Relaxed surfaces of GaCoW2 (P4/nmm)

Miller indices refer to the conventional cell with roughly a = 3.1 Å, c = 11.9 Å. A slab's termination, or an adsorbate's site, needn't be the most stable one. Unless it was free, the lattice is the bulk crystal's, which may come from another functional.

A (001) slab (2 Co, 2 Ga and 4 W atoms, net moment 4.9 μB), relaxed in r2SCAN:
8
Lattice="3.1551 0 0 0 3.1551 0 0 0 24.8395" pbc="T T F"
Ga 2.366 2.366 7.335
Co 0.789 0.789 8.625
W 2.366 2.366 10.094
W 0.789 0.789 11.613
W 2.366 2.366 13.227
W 0.789 0.789 14.746
Co 2.366 2.366 16.215
Ga 0.789 0.789 17.504
